Relaxed structures from a DFT study of the etch step (*Si)2(*SiCl)SiCl + HCl(g) → (*Si)(*SiCl)SiCl2 + *SiH (HCl breaking the Si-Si back bond) on Si(100)-(2×1), with one Cl on each dimer atom

They can include metastable forms and reference structures, such as a clean host or a free molecule. Learned potentials proposed many of the starting structures, and made any amorphous part.

A slab (Cl9H17Si56), relaxed in r2SCAN+rVV10 with the first 32 atoms held:
82
Lattice="10.8715 0 0 0 10.8715 0 0 0 27.5" pbc="T T F"
H 0.805 0.805 6.004
H 6.24 0.804 6
H 1.913 1.913 6.004
H 7.35 1.914 6
H 3.523 3.523 6.004
H 8.958 3.522 6
H 4.63 4.63 6.004
H 10.068 4.632 6
H 0.804 6.24 6
H 6.241 6.241 6.004
H 1.914 7.35 6
H 7.348 7.348 6.004
H 3.522 8.958 6
H 8.959 8.959 6.004
H 4.632 10.068 6
H 10.066 10.066 6.004
Si 0 0 6.927
Si 5.436 0 6.927
Si 2.718 2.718 6.927
Si 8.154 2.718 6.927
Si 0 5.436 6.927
Si 5.436 5.436 6.927
Si 2.718 8.154 6.927
Si 8.154 8.154 6.927
Si 4.077 1.359 8.286
Si 9.513 1.359 8.286
Si 1.359 4.077 8.286
Si 6.795 4.077 8.286
Si 4.077 6.795 8.286
Si 9.513 6.795 8.286
Si 1.359 9.513 8.286
Si 6.795 9.513 8.286
Si 8.132 0.022 9.643
Si 5.458 2.696 9.642
Si 10.85 2.74 9.643
Si 8.175 5.414 9.643
Si 2.696 5.457 9.642
Si 0.021 8.132 9.643
Si 5.414 8.176 9.643
Si 2.739 10.85 9.643
Si 1.359 1.359 10.922
Si 4.077 4.077 10.922
Si 6.795 6.795 10.923
Si 9.512 9.513 10.923
Si 6.794 1.359 11.077
Si 9.512 4.077 11.076
Si 1.359 6.795 11.076
Si 4.077 9.513 11.077
Si -0.001 0.001 12.244
Si 2.718 2.717 12.243
Si 5.435 5.436 12.244
Si 8.153 8.155 12.245
Si 5.435 0.001 12.474
Si 8.153 2.718 12.474
Si 0.001 5.435 12.472
Si 2.718 8.154 12.473
Si 9.578 1.294 13.725
Si 4.01 1.425 13.725
Si 1.425 4.01 13.722
Si 6.727 4.141 13.724
Si 4.141 6.729 13.725
Si 9.447 6.859 13.723
Si 6.859 9.447 13.727
Si 1.294 9.58 13.724
Si 2.213 0.504 14.94
Si 0.502 2.216 14.939
Si 4.931 3.222 14.94
Si 3.219 4.932 14.938
Si 7.648 5.94 14.933
Si 5.937 7.651 14.94
Si 10.366 8.659 14.932
Si 8.655 10.37 14.939
Cl 2.709 0.007 16.873
Cl 0.011 2.724 16.871
Cl 5.429 2.726 16.873
Cl 2.713 5.425 16.872
Cl 8.143 5.442 16.873
Cl 5.443 8.141 16.875
Cl 10.866 8.168 16.874
Cl 8.165 10.863 16.875
H 10.654 5.724 18.219
Cl 0.002 5.416 19.444

A slab (Cl9H17Si56), relaxed in r2SCAN+rVV10 with the first 32 atoms held:
82
Lattice="10.8715 0 0 0 10.8715 0 0 0 27.5" pbc="T T F"
H 0.805 0.805 6.004
H 6.24 0.804 6
H 1.913 1.913 6.004
H 7.35 1.914 6
H 3.523 3.523 6.004
H 8.958 3.522 6
H 4.63 4.63 6.004
H 10.068 4.632 6
H 0.804 6.24 6
H 6.241 6.241 6.004
H 1.914 7.35 6
H 7.348 7.348 6.004
H 3.522 8.958 6
H 8.959 8.959 6.004
H 4.632 10.068 6
H 10.066 10.066 6.004
Si 0 0 6.927
Si 5.436 0 6.927
Si 2.718 2.718 6.927
Si 8.154 2.718 6.927
Si 0 5.436 6.927
Si 5.436 5.436 6.927
Si 2.718 8.154 6.927
Si 8.154 8.154 6.927
Si 4.077 1.359 8.286
Si 9.513 1.359 8.286
Si 1.359 4.077 8.286
Si 6.795 4.077 8.286
Si 4.077 6.795 8.286
Si 9.513 6.795 8.286
Si 1.359 9.513 8.286
Si 6.795 9.513 8.286
Si 8.132 0.022 9.643
Si 5.458 2.696 9.643
Si 10.85 2.74 9.643
Si 8.175 5.414 9.643
Si 2.696 5.457 9.643
Si 0.022 8.132 9.643
Si 5.414 8.175 9.643
Si 2.74 10.85 9.643
Si 1.359 1.359 10.922
Si 4.077 4.077 10.923
Si 6.795 6.795 10.922
Si 9.513 9.513 10.922
Si 6.795 1.359 11.077
Si 9.512 4.076 11.077
Si 1.358 6.794 11.077
Si 4.077 9.513 11.077
Si 0 0 12.245
Si 2.719 2.717 12.245
Si 5.437 5.435 12.245
Si 8.155 8.153 12.244
Si 5.436 0.001 12.473
Si 8.154 2.717 12.475
Si -0.001 5.435 12.474
Si 2.716 8.154 12.472
Si 9.578 1.292 13.727
Si 4.01 1.423 13.726
Si 1.422 4.009 13.724
Si 6.729 4.141 13.727
Si 4.141 6.73 13.723
Si 9.447 6.86 13.726
Si 6.862 9.448 13.723
Si 1.293 9.578 13.725
Si 2.215 0.5 14.941
Si 0.504 2.212 14.941
Si 4.932 3.219 14.94
Si 3.222 4.931 14.932
Si 7.651 5.939 14.94
Si 5.94 7.65 14.932
Si 10.369 8.656 14.94
Si 8.658 10.367 14.941
Cl 0.012 2.71 16.875
Cl 5.423 2.724 16.875
Cl 2.716 5.424 16.872
Cl 8.144 5.45 16.876
Cl 0.002 8.165 16.872
Cl 5.45 8.159 16.871
Cl 2.706 10.867 16.874
Cl 8.158 10.862 16.874
H 3.036 7.888 18.24
Cl 2.757 8.202 19.451

A slab (Cl9H17Si56), relaxed in r2SCAN+rVV10 with the first 32 atoms held:
82
Lattice="10.8715 0 0 0 10.8715 0 0 0 27.5" pbc="T T F"
H 0.805 0.805 6.004
H 6.24 0.804 6
H 1.913 1.913 6.004
H 7.35 1.914 6
H 3.523 3.523 6.004
H 8.958 3.522 6
H 4.63 4.63 6.004
H 10.068 4.632 6
H 0.804 6.24 6
H 6.241 6.241 6.004
H 7.348 7.348 6.004
H 1.914 7.35 6
H 3.522 8.958 6
H 8.959 8.959 6.004
H 4.632 10.068 6
H 10.066 10.066 6.004
Si 0 0 6.927
Si 5.436 0 6.927
Si 2.718 2.718 6.927
Si 8.154 2.718 6.927
Si 0 5.436 6.927
Si 5.436 5.436 6.927
Si 2.718 8.154 6.927
Si 8.154 8.154 6.927
Si 4.077 1.359 8.286
Si 9.513 1.359 8.286
Si 1.359 4.077 8.286
Si 6.795 4.077 8.286
Si 4.077 6.795 8.286
Si 9.513 6.795 8.286
Si 1.359 9.513 8.286
Si 6.795 9.513 8.286
Si 2.726 0.01 9.638
Si 8.124 0.024 9.642
Si 5.441 2.7 9.649
Si 2.695 5.45 9.648
Si 8.205 5.4 9.645
Si 0.025 8.112 9.641
Si 5.417 8.18 9.631
Si 10.856 2.74 9.654
Si 6.821 6.797 10.881
Si 9.507 9.497 10.894
Si 1.364 1.383 10.961
Si 4.056 4.07 10.952
Si 4.083 9.554 11.032
Si 6.778 1.365 11.079
Si 9.545 4.069 11.117
Si 1.359 6.775 11.092
Si 5.461 5.455 12.192
Si 8.161 8.138 12.226
Si 10.847 10.854 12.213
Si 2.714 2.73 12.343
Si 2.713 8.217 12.393
Si 5.42 0.002 12.483
Si 8.129 2.72 12.478
Si 0.052 5.403 12.564
Si 4.18 6.831 13.573
Si 9.505 1.217 13.682
Si 6.699 4.169 13.711
Si 9.432 6.832 13.719
Si 6.842 9.413 13.696
Si 1.27 9.568 13.686
Si 3.991 1.389 13.794
Si 1.413 3.926 13.922
H 3.265 5.801 14.143
Si 7.624 5.946 14.945
Si 5.917 7.651 14.937
Si 10.364 8.618 14.905
Si 8.634 10.295 14.929
Si 2.156 0.436 14.983
Si 0.357 2.1 14.963
Si 5.038 3.128 15.014
Si 3.026 4.27 15.705
Cl 6.002 2.406 16.688
Cl 10.328 2.642 16.742
Cl 2.956 6.061 16.72
Cl 10.83 8.107 16.843
Cl 2.668 10.518 16.816
Cl 8.072 5.504 16.903
Cl 5.524 8.249 16.862
Cl 8.229 10.66 16.911
Cl 2.641 2.961 17.267
